Relaxed crystal structures

YMgPd2 (Fm-3m), relaxed in r2SCAN:
{"group": "Fm-3m", "cell": {"a": 6.717}, "sites": [["Y", "4a", 0, 0, 0], ["Mg", "4b", 0.5, 0.5, 0.5], ["Pd", "8c", 0.25, 0.25, 0.25]]}

MgPd2Pb (Fm-3m), relaxed in r2SCAN:
{"group": "Fm-3m", "cell": {"a": 6.573}, "sites": [["Pb", "4a", 0, 0, 0], ["Mg", "4b", 0.5, 0.5, 0.5], ["Pd", "8c", 0.25, 0.25, 0.25]]}

PdPb (Pm-3m), relaxed in r2SCAN:
{"group": "Pm-3m", "cell": {"a": 3.452}, "sites": [["Pb", "1a", 0, 0, 0], ["Pd", "1b", 0.5, 0.5, 0.5]]}

Pd2PbBi (Cmc21), relaxed in r2SCAN:
{"group": "Cmc2_1", "cell": {"a": 8.739, "b": 7.28, "c": 10.646}, "sites": [["Pd", "4a", 0, 0.0837, 0.414], ["Pd", "4a", 0, 0.6712, 0.4098], ["Pd", "8b", 0.2543, 0.123, 0.5832], ["Pb", "4a", 0, 0.1209, 0.145], ["Pb", "4a", 0, 0.6338, 0.1382], ["Bi", "8b", 0.2735, 0.1226, 0.8604]]}

Pd2PbSb (P-6m2), relaxed in r2SCAN:
{"group": "P-6m2", "cell": {"a": 4.116, "c": 5.794}, "sites": [["Pd", "2g", 0, 0, 0.242], ["Sb", "1c", "1/3", "2/3", 0], ["Pb", "1f", "2/3", "1/3", 0.5]]}

Pd2HgIn (Fm-3m), relaxed in r2SCAN:
{"group": "Fm-3m", "cell": {"a": 6.532}, "sites": [["In", "4a", 0, 0, 0], ["Hg", "4b", 0.5, 0.5, 0.5], ["Pd", "8c", 0.25, 0.25, 0.25]]}

Pd2PbSb (P-6m2), relaxed in LDA:
{"group": "P-6m2", "cell": {"a": 4.078, "c": 5.609}, "sites": [["Pd", "2g", 0, 0, 0.2431], ["Sb", "1c", "1/3", "2/3", 0], ["Pb", "1f", "2/3", "1/3", 0.5]]}

Pd2PbBi (P-6m2), relaxed in r2SCAN:
{"group": "P-6m2", "cell": {"a": 4.227, "c": 5.761}, "sites": [["Pd", "2g", 0, 0, 0.25], ["Bi", "1c", "1/3", "2/3", 0], ["Pb", "1f", "2/3", "1/3", 0.5]]}

Pd2TlSb (P-6m2), relaxed in LDA:
{"group": "P-6m2", "cell": {"a": 4.067, "c": 5.524}, "sites": [["Pd", "2g", 0, 0, 0.2421], ["Sb", "1c", "1/3", "2/3", 0], ["Tl", "1f", "2/3", "1/3", 0.5]]}

Pd2TlSb (P-6m2), relaxed in r2SCAN:
{"group": "P-6m2", "cell": {"a": 4.036, "c": 5.926}, "sites": [["Pd", "2g", 0, 0, 0.2372], ["Sb", "1c", "1/3", "2/3", 0], ["Tl", "1f", "2/3", "1/3", 0.5]]}
